Relaxed structures from a DFT study of HI adsorbed on bare TiN(100)

They can include metastable forms and reference structures, such as a clean host or a free molecule. Learned potentials proposed many of the starting structures, and made any amorphous part.

A slab (HIN52Ti52), relaxed in r2SCAN+rVV10 with the first 52 atoms held:
106
Lattice="10.77 0 0 0 10.77 0 0 0 23" pbc="T T F"
N 0 0 5
Ti 2.071 0.414 5
N 4.142 0.828 5
Ti 6.213 1.243 5
N 8.285 1.657 5
Ti 10.356 2.071 5
N 1.657 2.485 5
Ti 3.728 2.9 5
N 5.799 3.314 5
Ti 7.87 3.728 5
N 9.941 4.142 5
Ti 1.243 4.557 5
N 3.314 4.971 5
Ti 5.385 5.385 5
N 7.456 5.799 5
Ti 9.527 6.213 5
N 0.828 6.628 5
Ti 2.9 7.042 5
N 4.971 7.456 5
Ti 7.042 7.87 5
N 9.113 8.285 5
Ti 0.414 8.699 5
N 2.485 9.113 5
Ti 4.557 9.527 5
N 6.628 9.941 5
Ti 8.699 10.356 5
Ti 0 0 7.112
N 2.071 0.414 7.112
Ti 4.142 0.828 7.112
N 6.213 1.243 7.112
Ti 8.285 1.657 7.112
N 10.356 2.071 7.112
Ti 1.657 2.485 7.112
N 3.728 2.9 7.112
Ti 5.799 3.314 7.112
N 7.87 3.728 7.112
Ti 9.941 4.142 7.112
N 1.243 4.557 7.112
Ti 3.314 4.971 7.112
N 5.385 5.385 7.112
Ti 7.456 5.799 7.112
N 9.527 6.213 7.112
Ti 0.828 6.628 7.112
N 2.9 7.042 7.112
Ti 4.971 7.456 7.112
N 7.042 7.87 7.112
Ti 9.113 8.285 7.112
N 0.414 8.699 7.112
Ti 2.485 9.113 7.112
N 4.557 9.527 7.112
Ti 6.628 9.941 7.112
N 8.699 10.356 7.112
N 0 0 9.239
Ti 2.071 0.413 9.222
N 4.142 0.828 9.239
Ti 6.214 1.243 9.221
N 8.285 1.657 9.239
Ti 10.356 2.07 9.222
N 1.657 2.486 9.239
Ti 3.728 2.9 9.221
N 5.799 3.314 9.239
Ti 7.87 3.729 9.221
N 9.941 4.143 9.239
Ti 1.243 4.558 9.222
N 3.314 4.971 9.239
Ti 5.385 5.385 9.221
N 7.456 5.8 9.24
Ti 9.527 6.217 9.224
N 0.828 6.627 9.239
Ti 2.898 7.042 9.222
N 4.971 7.456 9.239
Ti 7.045 7.871 9.224
N 9.113 8.285 9.24
Ti 0.411 8.698 9.227
N 2.485 9.113 9.239
Ti 4.556 9.527 9.221
N 6.628 9.941 9.24
Ti 8.7 10.353 9.223
Ti -0.001 0.01 11.232
Ti 4.142 0.829 11.23
Ti 8.284 1.656 11.23
Ti 1.657 2.487 11.23
Ti 5.799 3.314 11.23
Ti 9.941 4.14 11.23
Ti 3.315 4.972 11.23
Ti 7.457 5.798 11.231
Ti 0.83 6.619 11.232
Ti 4.973 7.456 11.23
Ti 9.103 8.284 11.243
Ti 2.494 9.114 11.23
Ti 6.626 9.943 11.231
N 2.072 0.415 11.382
N 6.213 1.244 11.382
N 10.355 2.072 11.383
N 3.729 2.9 11.382
N 7.87 3.728 11.382
N 1.244 4.556 11.383
N 5.385 5.384 11.382
N 9.527 6.21 11.375
N 2.901 7.042 11.382
N 7.04 7.87 11.383
N 0.421 8.7 11.376
N 4.558 9.528 11.383
N 8.697 10.359 11.373
I 10.568 8.625 14.323
H 10.111 8.567 15.896

A slab (HIN52Ti52), relaxed in r2SCAN+rVV10 with the first 52 atoms held:
106
Lattice="10.77 0 0 0 10.77 0 0 0 23" pbc="T T F"
N 0 0 5
Ti 2.071 0.414 5
N 4.142 0.828 5
Ti 6.213 1.243 5
N 8.285 1.657 5
Ti 10.356 2.071 5
N 1.657 2.485 5
Ti 3.728 2.9 5
N 5.799 3.314 5
Ti 7.87 3.728 5
N 9.941 4.142 5
Ti 1.243 4.557 5
N 3.314 4.971 5
Ti 5.385 5.385 5
N 7.456 5.799 5
Ti 9.527 6.213 5
N 0.828 6.628 5
Ti 2.9 7.042 5
N 4.971 7.456 5
Ti 7.042 7.87 5
N 9.113 8.285 5
Ti 0.414 8.699 5
N 2.485 9.113 5
Ti 4.557 9.527 5
N 6.628 9.941 5
Ti 8.699 10.356 5
Ti 0 0 7.112
N 2.071 0.414 7.112
Ti 4.142 0.828 7.112
N 6.213 1.243 7.112
Ti 8.285 1.657 7.112
N 10.356 2.071 7.112
Ti 1.657 2.485 7.112
N 3.728 2.9 7.112
Ti 5.799 3.314 7.112
N 7.87 3.728 7.112
Ti 9.941 4.142 7.112
N 1.243 4.557 7.112
Ti 3.314 4.971 7.112
N 5.385 5.385 7.112
Ti 7.456 5.799 7.112
N 9.527 6.213 7.112
Ti 0.828 6.628 7.112
N 2.9 7.042 7.112
Ti 4.971 7.456 7.112
N 7.042 7.87 7.112
Ti 9.113 8.285 7.112
N 0.414 8.699 7.112
Ti 2.485 9.113 7.112
N 4.557 9.527 7.112
Ti 6.628 9.941 7.112
N 8.699 10.356 7.112
N 0 -0.001 9.239
Ti 2.066 0.413 9.224
N 4.142 0.828 9.239
Ti 6.216 1.243 9.221
N 8.285 1.657 9.239
Ti 10.357 2.065 9.23
N 1.657 2.485 9.239
Ti 3.727 2.899 9.222
N 5.799 3.314 9.239
Ti 7.871 3.728 9.222
N 9.942 4.142 9.24
Ti 1.242 4.555 9.221
N 3.313 4.971 9.239
Ti 5.385 5.386 9.221
N 7.456 5.799 9.239
Ti 9.527 6.213 9.22
N 0.828 6.629 9.239
Ti 2.9 7.042 9.221
N 4.971 7.456 9.239
Ti 7.041 7.871 9.221
N 9.113 8.285 9.24
Ti 0.413 8.705 9.226
N 2.485 9.113 9.24
Ti 4.555 9.527 9.22
N 6.628 9.942 9.239
Ti 8.704 10.357 9.225
Ti 4.145 0.828 11.229
Ti 8.275 1.657 11.231
Ti 1.666 2.487 11.231
Ti 5.797 3.314 11.23
Ti 9.941 4.149 11.231
Ti 3.313 4.972 11.23
Ti 7.455 5.799 11.23
Ti 0.829 6.63 11.23
Ti 4.971 7.457 11.23
Ti 9.111 8.282 11.231
Ti 2.487 9.113 11.23
Ti 6.628 9.941 11.229
Ti 0.001 10.759 11.252
N 2.077 0.414 11.37
N 6.213 1.242 11.383
N 10.354 2.081 11.384
N 3.729 2.9 11.383
N 7.869 3.729 11.382
N 1.243 4.558 11.383
N 5.385 5.386 11.383
N 9.527 6.214 11.383
N 2.901 7.042 11.382
N 7.041 7.87 11.383
N 0.415 8.695 11.384
N 4.557 9.527 11.382
N 8.693 10.353 11.37
I 10.543 1.136 14.284
H 10.698 0.368 15.722

A slab (HIN52Ti52), relaxed in r2SCAN+rVV10 with the first 52 atoms held:
106
Lattice="10.77 0 0 0 10.77 0 0 0 23" pbc="T T F"
N 0 0 5
Ti 2.071 0.414 5
N 4.142 0.828 5
Ti 6.213 1.243 5
N 8.285 1.657 5
Ti 10.356 2.071 5
N 1.657 2.485 5
Ti 3.728 2.9 5
N 5.799 3.314 5
Ti 7.87 3.728 5
N 9.941 4.142 5
Ti 1.243 4.557 5
N 3.314 4.971 5
Ti 5.385 5.385 5
N 7.456 5.799 5
Ti 9.527 6.213 5
N 0.828 6.628 5
Ti 2.9 7.042 5
N 4.971 7.456 5
Ti 7.042 7.87 5
N 9.113 8.285 5
Ti 0.414 8.699 5
N 2.485 9.113 5
Ti 4.557 9.527 5
N 6.628 9.941 5
Ti 8.699 10.356 5
Ti 0 0 7.112
N 2.071 0.414 7.112
Ti 4.142 0.828 7.112
N 6.213 1.243 7.112
Ti 8.285 1.657 7.112
N 10.356 2.071 7.112
Ti 1.657 2.485 7.112
N 3.728 2.9 7.112
Ti 5.799 3.314 7.112
N 7.87 3.728 7.112
Ti 9.941 4.142 7.112
N 1.243 4.557 7.112
Ti 3.314 4.971 7.112
N 5.385 5.385 7.112
Ti 7.456 5.799 7.112
N 9.527 6.213 7.112
Ti 0.828 6.628 7.112
N 2.9 7.042 7.112
Ti 4.971 7.456 7.112
N 7.042 7.87 7.112
Ti 9.113 8.285 7.112
N 0.414 8.699 7.112
Ti 2.485 9.113 7.112
N 4.557 9.527 7.112
Ti 6.628 9.941 7.112
N 8.699 10.356 7.112
N 0 0 9.239
Ti 2.071 0.413 9.222
N 4.142 0.828 9.239
Ti 6.214 1.243 9.221
N 8.285 1.656 9.239
Ti 10.356 2.069 9.221
N 1.657 2.485 9.239
Ti 3.729 2.9 9.221
N 5.799 3.314 9.239
Ti 7.87 3.729 9.22
N 9.941 4.143 9.239
Ti 1.242 4.558 9.222
N 3.314 4.971 9.239
Ti 5.385 5.385 9.221
N 7.456 5.8 9.24
Ti 9.527 6.219 9.224
N 0.828 6.628 9.239
Ti 2.898 7.042 9.221
N 4.972 7.456 9.239
Ti 7.048 7.871 9.227
N 9.112 8.285 9.238
Ti 0.408 8.697 9.231
N 2.485 9.113 9.24
Ti 4.557 9.527 9.22
N 6.628 9.941 9.24
Ti 8.7 10.35 9.225
Ti 0 0.009 11.231
Ti 4.141 0.829 11.23
Ti 8.284 1.657 11.229
Ti 1.657 2.488 11.23
Ti 5.8 3.313 11.23
Ti 9.941 4.14 11.229
Ti 3.316 4.971 11.23
Ti 7.456 5.797 11.231
Ti 0.831 6.619 11.231
Ti 4.973 7.456 11.23
Ti 2.493 9.113 11.231
Ti 6.625 9.943 11.231
Ti 9.102 8.283 11.252
N 2.072 0.415 11.382
N 6.213 1.244 11.382
N 10.355 2.072 11.383
N 3.729 2.9 11.382
N 7.87 3.728 11.382
N 1.243 4.556 11.383
N 5.385 5.384 11.382
N 9.527 6.208 11.37
N 2.901 7.041 11.382
N 7.038 7.869 11.385
N 0.423 8.701 11.385
N 4.557 9.528 11.383
N 8.696 10.361 11.37
I 10.247 8.516 14.283
H 9.477 8.364 15.721

A slab (HIN52Ti52), relaxed in r2SCAN+rVV10 with the first 52 atoms held:
106
Lattice="10.77 0 0 0 10.77 0 0 0 23" pbc="T T F"
N 0 0 5
Ti 2.071 0.414 5
N 4.142 0.828 5
Ti 6.213 1.243 5
N 8.285 1.657 5
Ti 10.356 2.071 5
N 1.657 2.485 5
Ti 3.728 2.9 5
N 5.799 3.314 5
Ti 7.87 3.728 5
N 9.941 4.142 5
Ti 1.243 4.557 5
N 3.314 4.971 5
Ti 5.385 5.385 5
N 7.456 5.799 5
Ti 9.527 6.213 5
N 0.828 6.628 5
Ti 2.9 7.042 5
N 4.971 7.456 5
Ti 7.042 7.87 5
N 9.113 8.285 5
Ti 0.414 8.699 5
N 2.485 9.113 5
Ti 4.557 9.527 5
N 6.628 9.941 5
Ti 8.699 10.356 5
Ti 0 0 7.112
N 2.071 0.414 7.112
Ti 4.142 0.828 7.112
N 6.213 1.243 7.112
Ti 8.285 1.657 7.112
N 10.356 2.071 7.112
Ti 1.657 2.485 7.112
N 3.728 2.9 7.112
Ti 5.799 3.314 7.112
N 7.87 3.728 7.112
Ti 9.941 4.142 7.112
N 1.243 4.557 7.112
Ti 3.314 4.971 7.112
N 5.385 5.385 7.112
Ti 7.456 5.799 7.112
N 9.527 6.213 7.112
Ti 0.828 6.628 7.112
N 2.9 7.042 7.112
Ti 4.971 7.456 7.112
N 7.042 7.87 7.112
Ti 9.113 8.285 7.112
N 0.414 8.699 7.112
Ti 2.485 9.113 7.112
N 4.557 9.527 7.112
Ti 6.628 9.941 7.112
N 8.699 10.356 7.112
Ti 2.07 0.406 9.224
N 4.141 0.83 9.235
Ti 6.212 1.251 9.215
N 8.284 1.658 9.235
Ti 10.353 2.069 9.223
N 1.657 2.49 9.234
Ti 3.734 2.901 9.215
N 5.798 3.316 9.235
Ti 7.862 3.729 9.215
N 9.94 4.141 9.24
Ti 1.242 4.576 9.222
N 3.313 4.972 9.239
Ti 5.382 5.378 9.213
N 7.459 5.8 9.236
Ti 9.546 6.221 9.225
Ti 2.877 7.039 9.226
N 4.971 7.455 9.236
Ti 7.052 7.87 9.223
N 9.114 8.286 9.24
Ti 0.417 8.683 9.232
N 2.486 9.11 9.24
Ti 4.55 9.53 9.225
N 6.625 9.943 9.235
Ti 8.706 10.355 9.225
N 0.003 10.768 9.239
N 0.827 6.627 9.26
Ti 10.762 0.098 11.225
Ti 4.138 0.843 11.227
Ti 8.272 1.657 11.228
Ti 1.664 2.508 11.224
Ti 5.798 3.317 11.23
Ti 9.929 4.124 11.237
Ti 3.329 4.976 11.235
Ti 7.456 5.788 11.225
Ti 4.992 7.448 11.226
Ti 9.019 8.275 11.23
Ti 2.58 9.121 11.231
Ti 6.607 9.949 11.228
N 9.51 6.21 11.336
N 2.916 7.045 11.337
N 2.074 0.418 11.378
N 6.212 1.25 11.375
N 10.35 2.081 11.39
N 3.735 2.899 11.373
N 7.861 3.728 11.374
N 1.25 4.537 11.361
N 5.385 5.379 11.373
Ti 0.843 6.504 11.352
N 7.036 7.866 11.389
N 4.564 9.532 11.389
N 8.695 10.362 11.378
N 0.404 8.743 11.46
H 0.443 8.546 12.48
I 0.805 6.706 14.211

A slab (HIN52Ti52), relaxed in rev-vdW-DF2 with the first 52 atoms held:
106
Lattice="10.7851 0 0 0 10.7851 0 0 0 23.0322" pbc="T T F"
N 0 0 5.007
Ti 2.074 0.415 5.007
N 4.148 0.829 5.007
Ti 6.222 1.245 5.007
N 8.297 1.659 5.007
Ti 10.37 2.074 5.007
N 1.659 2.489 5.007
Ti 3.733 2.904 5.007
N 5.807 3.319 5.007
Ti 7.881 3.733 5.007
N 9.955 4.148 5.007
Ti 1.245 4.563 5.007
N 3.319 4.978 5.007
Ti 5.393 5.393 5.007
N 7.466 5.807 5.007
Ti 9.54 6.222 5.007
N 0.829 6.637 5.007
Ti 2.904 7.052 5.007
N 4.978 7.466 5.007
Ti 7.052 7.881 5.007
N 9.126 8.297 5.007
Ti 0.415 8.711 5.007
N 2.489 9.126 5.007
Ti 4.563 9.54 5.007
N 6.637 9.955 5.007
Ti 8.711 10.37 5.007
Ti 0 0 7.122
N 2.074 0.415 7.122
Ti 4.148 0.829 7.122
N 6.222 1.245 7.122
Ti 8.297 1.659 7.122
N 10.37 2.074 7.122
Ti 1.659 2.489 7.122
N 3.733 2.904 7.122
Ti 5.807 3.319 7.122
N 7.881 3.733 7.122
Ti 9.955 4.148 7.122
N 1.245 4.563 7.122
Ti 3.319 4.978 7.122
N 5.393 5.393 7.122
Ti 7.466 5.807 7.122
N 9.54 6.222 7.122
Ti 0.829 6.637 7.122
N 2.904 7.052 7.122
Ti 4.978 7.466 7.122
N 7.052 7.881 7.122
Ti 9.126 8.297 7.122
N 0.415 8.711 7.122
Ti 2.489 9.126 7.122
N 4.563 9.54 7.122
Ti 6.637 9.955 7.122
N 8.711 10.37 7.122
Ti 2.075 0.409 9.234
Ti 6.222 1.244 9.229
Ti 10.37 2.073 9.231
Ti 3.734 2.902 9.229
Ti 7.881 3.733 9.23
Ti 1.244 4.565 9.229
Ti 5.392 5.392 9.23
Ti 9.541 6.223 9.231
Ti 2.902 7.057 9.234
Ti 7.052 7.881 9.229
Ti 0.421 8.712 9.239
Ti 4.557 9.54 9.235
Ti 8.712 10.37 9.23
N 0.001 0 9.252
N 4.148 0.829 9.253
N 8.296 1.659 9.252
N 1.659 2.488 9.253
N 5.807 3.318 9.252
N 9.956 4.148 9.252
N 3.318 4.979 9.253
N 7.467 5.808 9.252
N 0.829 6.637 9.252
N 4.978 7.467 9.253
N 9.127 8.297 9.253
N 2.49 9.126 9.251
N 6.636 9.955 9.253
Ti 10.783 0.009 11.245
Ti 4.148 0.832 11.245
Ti 8.294 1.659 11.245
Ti 1.66 2.491 11.244
Ti 5.807 3.319 11.245
Ti 9.955 4.146 11.245
Ti 3.319 4.978 11.244
Ti 7.467 5.806 11.245
Ti 0.83 6.627 11.245
Ti 4.98 7.465 11.245
Ti 9.118 8.296 11.245
Ti 6.634 9.956 11.245
Ti 2.5 9.127 11.265
N 2.074 0.42 11.385
N 6.222 1.245 11.396
N 10.37 2.075 11.397
N 3.734 2.904 11.396
N 7.881 3.733 11.396
N 1.245 4.562 11.397
N 5.393 5.391 11.396
N 9.539 6.221 11.396
N 2.906 7.046 11.384
N 7.051 7.881 11.398
N 0.405 8.709 11.4
N 4.566 9.542 11.398
N 8.71 10.371 11.396
I 1.352 8.888 14.296
H 2.143 9.04 15.74

A slab (HIN52Ti52), relaxed in vdW-DF2 with the first 52 atoms held:
106
Lattice="11.0371 0 0 0 11.0371 0 0 0 23.5704" pbc="T T F"
N 0 0 5.124
Ti 2.122 0.424 5.124
N 4.245 0.849 5.124
Ti 6.367 1.274 5.124
N 8.491 1.698 5.124
Ti 10.613 2.122 5.124
N 1.698 2.547 5.124
Ti 3.821 2.972 5.124
N 5.943 3.396 5.124
Ti 8.065 3.821 5.124
N 10.188 4.245 5.124
Ti 1.274 4.67 5.124
N 3.396 5.094 5.124
Ti 5.519 5.519 5.124
N 7.641 5.943 5.124
Ti 9.763 6.367 5.124
N 0.849 6.792 5.124
Ti 2.972 7.217 5.124
N 5.094 7.641 5.124
Ti 7.217 8.065 5.124
N 9.339 8.491 5.124
Ti 0.424 8.915 5.124
N 2.547 9.339 5.124
Ti 4.67 9.763 5.124
N 6.792 10.188 5.124
Ti 8.915 10.613 5.124
Ti 0 0 7.288
N 2.122 0.424 7.288
Ti 4.245 0.849 7.288
N 6.367 1.274 7.288
Ti 8.491 1.698 7.288
N 10.613 2.122 7.288
Ti 1.698 2.547 7.288
N 3.821 2.972 7.288
Ti 5.943 3.396 7.288
N 8.065 3.821 7.288
Ti 10.188 4.245 7.288
N 1.274 4.67 7.288
Ti 3.396 5.094 7.288
N 5.519 5.519 7.288
Ti 7.641 5.943 7.288
N 9.763 6.367 7.288
Ti 0.849 6.792 7.288
N 2.972 7.217 7.288
Ti 5.094 7.641 7.288
N 7.217 8.065 7.288
Ti 9.339 8.491 7.288
N 0.424 8.915 7.288
Ti 2.547 9.339 7.288
N 4.67 9.763 7.288
Ti 6.792 10.188 7.288
N 8.915 10.613 7.288
Ti 6.368 1.274 9.448
Ti 10.613 2.121 9.449
Ti 3.821 2.971 9.448
Ti 8.065 3.821 9.448
Ti 1.273 4.671 9.449
Ti 5.518 5.518 9.448
Ti 7.218 8.066 9.449
Ti 4.668 9.763 9.449
N 0 0 9.479
Ti 2.122 0.423 9.45
N 4.245 0.849 9.48
N 8.49 1.698 9.48
N 1.698 2.547 9.48
N 5.943 3.396 9.48
N 10.188 4.245 9.48
N 3.396 5.094 9.48
N 7.641 5.943 9.48
Ti 9.764 6.369 9.45
N 0.849 6.792 9.479
Ti 2.97 7.217 9.45
N 5.094 7.641 9.48
N 9.339 8.49 9.479
Ti 0.424 8.914 9.455
N 2.547 9.339 9.479
N 6.792 10.188 9.48
Ti 8.916 10.612 9.45
Ti 0 0.008 11.516
Ti 4.244 0.85 11.516
Ti 8.489 1.697 11.516
Ti 1.699 2.55 11.516
Ti 5.943 3.396 11.516
Ti 10.187 4.242 11.516
Ti 3.397 5.095 11.516
Ti 7.642 5.942 11.516
Ti 0.849 6.784 11.516
Ti 5.097 7.64 11.516
Ti 9.331 8.49 11.516
Ti 2.555 9.339 11.516
Ti 6.79 10.189 11.516
N 2.123 0.425 11.649
N 9.763 6.367 11.649
N 2.972 7.216 11.649
N 8.914 10.613 11.649
N 6.367 1.274 11.652
N 10.612 2.123 11.653
N 3.821 2.972 11.652
N 8.065 3.82 11.652
N 1.274 4.669 11.653
N 5.519 5.518 11.652
N 7.216 8.065 11.653
N 0.424 8.915 11.658
N 4.67 9.764 11.653
I 0.45 8.896 14.898
H 0.469 8.884 16.551

A slab (HIN52Ti52), relaxed in RPBE with the first 52 atoms held:
106
Lattice="10.896 0 0 0 10.896 0 0 0 23.2691" pbc="T T F"
N 0 0 5.059
Ti 2.095 0.419 5.059
N 4.191 0.838 5.059
Ti 6.286 1.258 5.059
N 8.382 1.676 5.059
Ti 10.477 2.095 5.059
N 1.676 2.514 5.059
Ti 3.772 2.934 5.059
N 5.867 3.353 5.059
Ti 7.962 3.772 5.059
N 10.057 4.191 5.059
Ti 1.258 4.61 5.059
N 3.353 5.029 5.059
Ti 5.448 5.448 5.059
N 7.543 5.867 5.059
Ti 9.639 6.286 5.059
N 0.838 6.706 5.059
Ti 2.934 7.124 5.059
N 5.029 7.543 5.059
Ti 7.124 7.962 5.059
N 9.22 8.382 5.059
Ti 0.419 8.801 5.059
N 2.514 9.22 5.059
Ti 4.61 9.639 5.059
N 6.706 10.057 5.059
Ti 8.801 10.477 5.059
Ti 0 0 7.195
N 2.095 0.419 7.195
Ti 4.191 0.838 7.195
N 6.286 1.258 7.195
Ti 8.382 1.676 7.195
N 10.477 2.095 7.195
Ti 1.676 2.514 7.195
N 3.772 2.934 7.195
Ti 5.867 3.353 7.195
N 7.962 3.772 7.195
Ti 10.057 4.191 7.195
N 1.258 4.61 7.195
Ti 3.353 5.029 7.195
N 5.448 5.448 7.195
Ti 7.543 5.867 7.195
N 9.639 6.286 7.195
Ti 0.838 6.706 7.195
N 2.934 7.124 7.195
Ti 5.029 7.543 7.195
N 7.124 7.962 7.195
Ti 9.22 8.382 7.195
N 0.419 8.801 7.195
Ti 2.514 9.22 7.195
N 4.61 9.639 7.195
Ti 6.706 10.057 7.195
N 8.801 10.477 7.195
N 0 0 9.346
Ti 2.095 0.419 9.33
N 4.191 0.838 9.345
Ti 6.286 1.257 9.329
N 8.382 1.676 9.345
Ti 10.477 2.095 9.33
N 1.676 2.514 9.345
Ti 3.772 2.934 9.329
N 5.867 3.353 9.345
Ti 7.962 3.772 9.33
N 10.058 4.191 9.345
Ti 1.257 4.61 9.329
N 3.353 5.029 9.345
Ti 5.448 5.448 9.33
N 7.543 5.867 9.345
Ti 9.639 6.286 9.33
N 0.838 6.705 9.346
Ti 2.933 7.124 9.33
N 5.029 7.543 9.345
Ti 7.125 7.962 9.33
N 9.22 8.382 9.346
Ti 0.419 8.8 9.331
N 2.514 9.22 9.346
Ti 4.61 9.639 9.329
N 6.705 10.058 9.345
Ti 8.801 10.477 9.33
Ti 0 0.002 11.353
Ti 4.19 0.838 11.352
Ti 8.381 1.676 11.352
Ti 1.677 2.515 11.352
Ti 5.867 3.353 11.352
Ti 10.058 4.19 11.352
Ti 3.353 5.029 11.352
Ti 7.544 5.867 11.352
Ti 0.838 6.703 11.353
Ti 5.029 7.543 11.352
Ti 9.218 8.382 11.353
Ti 2.516 9.22 11.353
Ti 6.705 10.058 11.352
N 2.096 0.42 11.52
N 6.286 1.257 11.522
N 10.477 2.095 11.521
N 3.772 2.934 11.522
N 7.962 3.772 11.522
N 1.257 4.61 11.521
N 5.448 5.448 11.522
N 9.638 6.286 11.52
N 2.934 7.124 11.52
N 7.124 7.962 11.521
N 0.419 8.801 11.531
N 4.61 9.639 11.521
N 8.8 10.477 11.52
I 0.39 8.779 15.62
H 0.38 8.763 17.251

A slab (HIN52Ti52), relaxed in rev-vdW-DF2 with the first 52 atoms held:
106
Lattice="10.7851 0 0 0 10.7851 0 0 0 23.0322" pbc="T T F"
N 0 0 5.007
Ti 2.074 0.415 5.007
N 4.148 0.829 5.007
Ti 6.222 1.245 5.007
N 8.297 1.659 5.007
Ti 10.37 2.074 5.007
N 1.659 2.489 5.007
Ti 3.733 2.904 5.007
N 5.807 3.319 5.007
Ti 7.881 3.733 5.007
N 9.955 4.148 5.007
Ti 1.245 4.563 5.007
N 3.319 4.978 5.007
Ti 5.393 5.393 5.007
N 7.466 5.807 5.007
Ti 9.54 6.222 5.007
N 0.829 6.637 5.007
Ti 2.904 7.052 5.007
N 4.978 7.466 5.007
Ti 7.052 7.881 5.007
N 9.126 8.297 5.007
Ti 0.415 8.711 5.007
N 2.489 9.126 5.007
Ti 4.563 9.54 5.007
N 6.637 9.955 5.007
Ti 8.711 10.37 5.007
Ti 0 0 7.122
N 2.074 0.415 7.122
Ti 4.148 0.829 7.122
N 6.222 1.245 7.122
Ti 8.297 1.659 7.122
N 10.37 2.074 7.122
Ti 1.659 2.489 7.122
N 3.733 2.904 7.122
Ti 5.807 3.319 7.122
N 7.881 3.733 7.122
Ti 9.955 4.148 7.122
N 1.245 4.563 7.122
Ti 3.319 4.978 7.122
N 5.393 5.393 7.122
Ti 7.466 5.807 7.122
N 9.54 6.222 7.122
Ti 0.829 6.637 7.122
N 2.904 7.052 7.122
Ti 4.978 7.466 7.122
N 7.052 7.881 7.122
Ti 9.126 8.297 7.122
N 0.415 8.711 7.122
Ti 2.489 9.126 7.122
N 4.563 9.54 7.122
Ti 6.637 9.955 7.122
N 8.711 10.37 7.122
Ti 2.08 0.409 9.229
Ti 6.226 1.224 9.232
Ti 10.37 2.079 9.233
Ti 3.733 2.904 9.235
Ti 7.881 3.729 9.232
Ti 1.239 4.593 9.238
Ti 5.386 5.397 9.229
Ti 9.57 6.227 9.238
N 0.829 6.638 9.246
Ti 2.873 7.048 9.238
Ti 7.054 7.903 9.231
Ti 0.414 8.68 9.235
Ti 4.584 9.543 9.233
Ti 8.691 10.367 9.233
N 4.149 0.829 9.257
N 8.298 1.658 9.257
N 1.658 2.493 9.255
N 5.807 3.317 9.254
N 9.955 4.149 9.258
N 3.317 4.979 9.258
N 7.47 5.812 9.255
N 4.973 7.467 9.258
N 9.126 8.296 9.262
N 2.491 9.125 9.258
N 6.638 9.954 9.271
N 10.784 10.779 9.255
Ti 0.004 0.003 11.241
Ti 1.66 2.483 11.245
Ti 5.808 3.324 11.245
Ti 7.462 5.807 11.241
Ti 4.153 0.826 11.258
N 6.218 1.261 11.345
Ti 8.295 1.652 11.258
Ti 9.954 4.15 11.257
Ti 3.316 4.981 11.256
Ti 4.985 7.473 11.253
Ti 9.123 8.298 11.266
Ti 2.485 9.123 11.253
N 4.55 9.536 11.347
N 8.727 10.375 11.349
N 2.075 0.413 11.389
N 10.372 2.074 11.39
N 3.734 2.904 11.389
N 7.879 3.734 11.389
N 1.247 4.551 11.37
N 5.391 5.394 11.389
N 9.528 6.217 11.371
N 2.913 7.056 11.369
N 7.056 7.868 11.351
N 0.411 8.722 11.37
Ti 6.637 9.953 11.413
Ti 0.827 6.639 11.46
H 0.833 6.628 13.22
I 6.617 9.995 14.188

A slab (HIN52Ti52), relaxed in vdW-DF2 with the first 52 atoms held:
106
Lattice="11.0371 0 0 0 11.0371 0 0 0 23.5704" pbc="T T F"
N 0 0 5.124
Ti 2.122 0.424 5.124
N 4.245 0.849 5.124
Ti 6.367 1.274 5.124
N 8.491 1.698 5.124
Ti 10.613 2.122 5.124
N 1.698 2.547 5.124
Ti 3.821 2.972 5.124
N 5.943 3.396 5.124
Ti 8.065 3.821 5.124
N 10.188 4.245 5.124
Ti 1.274 4.67 5.124
N 3.396 5.094 5.124
Ti 5.519 5.519 5.124
N 7.641 5.943 5.124
Ti 9.763 6.367 5.124
N 0.849 6.792 5.124
Ti 2.972 7.217 5.124
N 5.094 7.641 5.124
Ti 7.217 8.065 5.124
N 9.339 8.491 5.124
Ti 0.424 8.915 5.124
N 2.547 9.339 5.124
Ti 4.67 9.763 5.124
N 6.792 10.188 5.124
Ti 8.915 10.613 5.124
Ti 0 0 7.288
N 2.122 0.424 7.288
Ti 4.245 0.849 7.288
N 6.367 1.274 7.288
Ti 8.491 1.698 7.288
N 10.613 2.122 7.288
Ti 1.698 2.547 7.288
N 3.821 2.972 7.288
Ti 5.943 3.396 7.288
N 8.065 3.821 7.288
Ti 10.188 4.245 7.288
N 1.274 4.67 7.288
Ti 3.396 5.094 7.288
N 5.519 5.519 7.288
Ti 7.641 5.943 7.288
N 9.763 6.367 7.288
Ti 0.849 6.792 7.288
N 2.972 7.217 7.288
Ti 5.094 7.641 7.288
N 7.217 8.065 7.288
Ti 9.339 8.491 7.288
N 0.424 8.915 7.288
Ti 2.547 9.339 7.288
N 4.67 9.763 7.288
Ti 6.792 10.188 7.288
N 8.915 10.613 7.288
Ti 2.131 0.415 9.447
Ti 5.51 5.527 9.447
N 4.245 0.848 9.483
Ti 6.373 1.243 9.457
N 8.492 1.698 9.483
Ti 10.613 2.129 9.451
N 1.698 2.551 9.483
Ti 3.82 2.971 9.454
N 5.943 3.395 9.482
Ti 8.065 3.815 9.451
N 10.187 4.246 9.484
Ti 1.266 4.711 9.459
N 3.394 5.096 9.484
N 7.645 5.948 9.485
Ti 9.804 6.375 9.46
N 0.848 6.793 9.456
Ti 2.929 7.211 9.459
N 5.089 7.641 9.486
Ti 7.22 8.096 9.455
N 9.34 8.49 9.487
Ti 0.424 8.872 9.455
N 2.549 9.338 9.485
Ti 4.701 9.767 9.458
N 6.794 10.186 9.493
Ti 8.886 10.608 9.458
N -0.001 11.031 9.485
Ti 0.004 0.006 11.508
Ti 4.249 0.846 11.525
Ti 8.49 1.691 11.525
Ti 1.7 2.537 11.512
Ti 5.943 3.404 11.513
Ti 10.187 4.247 11.524
Ti 3.394 5.098 11.524
Ti 7.634 5.94 11.508
Ti 5.104 7.647 11.52
Ti 9.338 8.492 11.532
Ti 2.541 9.335 11.52
N 2.123 0.422 11.645
N 6.364 1.289 11.602
N 10.616 2.122 11.645
N 3.82 2.973 11.645
N 8.063 3.822 11.644
N 1.275 4.663 11.629
N 5.518 5.52 11.645
N 9.758 6.363 11.631
N 2.974 7.219 11.629
N 7.221 8.052 11.609
N 0.422 8.919 11.631
N 4.657 9.758 11.605
N 8.93 10.618 11.607
Ti 6.792 10.183 11.726
Ti 0.846 6.795 11.8
H 0.851 6.785 13.55
I 6.78 10.217 14.555
